Relaxed point defects in Ta3Al2N (P4132)

Each is one defect in a periodic cell, named by the atoms that it adds and removes. Nearby atoms may have rearranged, and its site needn't be the most stable one. Unless it was free, the lattice is the bulk crystal's, which may come from another functional.

One interstitial O atom (Al32N16OTa48), relaxed in PBEsol with the lattice free:
97
Lattice="6.9864 6.9961 -6.9823 -6.9867 6.9821 -6.9964 -6.9725 6.9867 6.9868" pbc="T T T"
Ta -1.434 13.671 -11.363
Al -0.492 10.987 -10.983
Ta -2.61 16.052 -10.172
Ta 2.063 10.802 -9.613
Al -2.24 11.747 -9.246
Ta 0.318 13.1 -9.06
Ta -0.305 9.614 -8.434
Al -4.747 15.241 -8.253
Al -4.722 8.269 -8.241
N 0.878 11.365 -7.861
Ta -2.051 14.308 -7.874
Al -3 10 -7.506
Al -3.006 16.991 -7.498
Ta -4.376 12.554 -7.333
Ta -0.881 11.909 -6.682
Al -6.486 7.507 -6.489
Al 0.503 7.476 -6.507
Al -6.495 14.467 -6.513
N -2.648 13.116 -6.162
Ta -5.539 17.175 -6.167
N 4.35 6.112 -6.086
Ta -5.556 10.186 -6.122
Ta 1.424 10.178 -6.108
Al -1.275 9.198 -5.778
Al -8.215 16.217 -5.726
Ta -3.794 7.861 -5.562
Ta -3.821 14.866 -5.575
Ta 3.174 7.886 -5.54
Ta -3.217 11.352 -4.994
Al -5.732 5.734 -4.766
Al 1.253 5.732 -4.752
Al -5.74 12.73 -4.767
Ta -1.425 13.699 -4.508
Ta -1.433 6.663 -4.384
N -4.367 9.605 -4.383
Ta -8.406 13.657 -4.374
N -4.373 16.615 -4.39
N 2.616 9.627 -4.348
Al -0.493 10.843 -4.057
Al -7.477 10.975 -4.002
Ta -6.099 8.415 -3.818
Ta 0.865 8.419 -3.81
Ta -6.103 15.419 -3.824
Ta -2.627 9.043 -3.192
Ta -9.579 16.041 -3.191
Ta -2.612 16.031 -3.193
O -0.977 12.283 -3.056
Al -3.989 6.486 -3.016
Al 2.996 6.507 -3.005
Al -10.949 13.489 -3
Al -3.988 13.483 -3.026
Ta 2.06 3.817 -2.628
N -0.896 7.84 -2.645
N -7.851 7.861 -2.637
Ta -4.925 10.802 -2.647
Ta 2.06 10.79 -2.592
N -7.843 14.847 -2.627
N -0.937 14.846 -2.625
Al -9.217 11.736 -2.252
Al -2.244 4.739 -2.247
Ta 0.312 6.127 -2.061
Al -2.36 11.641 -2.128
Ta -6.664 13.1 -2.071
Ta 0.411 13.322 -1.959
Ta -7.29 9.619 -1.459
Ta -0.297 2.595 -1.437
Ta -0.304 9.517 -1.407
Al -4.751 8.232 -1.268
Al -4.728 15.233 -1.265
N 0.775 11.399 -0.969
N 0.861 4.372 -0.885
Ta -2.07 7.284 -0.881
N -6.086 11.352 -0.882
Ta -9.025 14.291 -0.873
Ta -2.061 14.331 -0.791
Al -3.003 3.005 -0.494
Al -2.999 9.931 -0.449
Ta -4.354 5.551 -0.328
Ta -4.341 12.542 -0.326
Ta -11.358 12.555 -0.328
Ta -0.878 4.929 0.311
Ta -7.842 11.907 0.304
Ta -0.853 11.932 0.326
Al -6.491 7.482 0.47
N -2.615 6.116 0.88
Ta -5.546 10.168 0.875
N -9.594 13.085 0.852
Al -8.238 9.244 1.222
Al -1.257 2.251 1.253
Ta -3.799 7.863 1.438
Ta -3.17 4.364 2.06
Ta -10.155 11.353 2.05
Ta -3.17 11.352 2.063
Al -5.685 5.738 2.223
N -4.357 9.603 2.63
Al -7.474 10.972 2.992
Ta -6.123 8.436 3.149
